Relaxed point defects in In3AlO6 (R-3)

Each is one defect in a periodic cell, named by the atoms that it adds and removes. Nearby atoms may have rearranged, and its site needn't be the most stable one. Unless it was free, the lattice is the bulk crystal's, which may come from another functional.

One interstitial Na atom (Al8In24NaO48, charge +1), loosely relaxed in r2SCAN:
81
Lattice="0 0 -10.4599 -8.8503 5.1097 -3.4867 8.8503 5.1097 -3.4867" pbc="T T T"
O 0.588 8.833 -16.176
In -1.516 8.333 -15.341
O 2.837 7.841 -14.685
O 3.75 4.061 -13.222
O -1 8.872 -13.227
O 0.575 3.712 -12.786
O -1.48 5.328 -12.797
O 0.928 6.327 -12.8
O 7.352 5.295 -12.689
In -3.568 5.64 -12.669
In 5.226 5.607 -12.618
In 2.263 7.986 -12.629
In -6.46 4.743 -11.853
In -1.365 3.397 -11.821
In 2.169 4.794 -11.792
In -0.795 7.155 -11.785
O -5.31 6.477 -11.682
O 3.502 6.465 -11.636
O -2.908 7.466 -11.632
O 2.761 2.734 -11.185
O 5.368 3.844 -11.2
O -3.444 3.892 -11.226
O 0.67 8.715 -11.164
Al 4.419 7.666 -10.476
Al -0.001 0.002 -10.418
O -0.989 3.871 -9.787
O -7.188 4.92 -9.737
O 1.641 4.945 -9.736
O -0.652 6.665 -9.726
O -3.873 6.277 -9.31
O 5.014 6.254 -9.313
O 2.926 7.868 -9.299
O 0.907 1.207 -9.203
In -3.101 4.312 -9.183
In 2.241 2.892 -9.132
In 5.785 4.268 -9.143
In 0.815 8.187 -9.103
Al 0.008 5.165 -8.735
In -0.876 2.258 -8.368
In 3.067 5.946 -8.305
In -5.798 5.956 -8.297
In -2.259 7.341 -8.333
O -2.953 2.385 -8.197
O 3.848 3.956 -8.151
O -5.012 3.971 -8.145
O -0.929 9.019 -8.087
O 0.644 3.65 -7.714
O -1.648 5.292 -7.74
O 7.214 5.284 -7.677
O 0.986 6.463 -7.699
Na -0.002 0.001 -7.566
Al 4.428 2.563 -6.99
O -0.667 1.542 -6.253
O -2.855 7.431 -6.3
O -5.445 6.326 -6.239
O 3.461 6.331 -6.249
O 2.907 2.753 -5.827
O -3.498 3.73 -5.824
O 5.35 3.754 -5.814
In 0.803 3.079 -5.657
In -2.182 5.382 -5.696
In 6.682 5.422 -5.617
In 1.383 6.835 -5.645
Al 4.468 7.633 -5.248
Al 0.003 0.001 -5.06
In -2.256 2.222 -4.811
In -5.227 4.596 -4.846
In 3.615 4.593 -4.819
O -0.931 3.897 -4.658
O 1.502 4.911 -4.665
O -0.586 6.472 -4.711
O -7.346 4.907 -4.6
O -3.758 6.148 -4.253
O 0.97 1.334 -4.19
O 5.103 6.136 -4.212
Al 0.004 5.106 -3.503
O -2.754 2.343 -2.754
O -5.007 4.034 -2.812
In 1.353 1.725 -2.129
Al 4.375 2.536 -1.762
O -0.576 1.407 -1.114
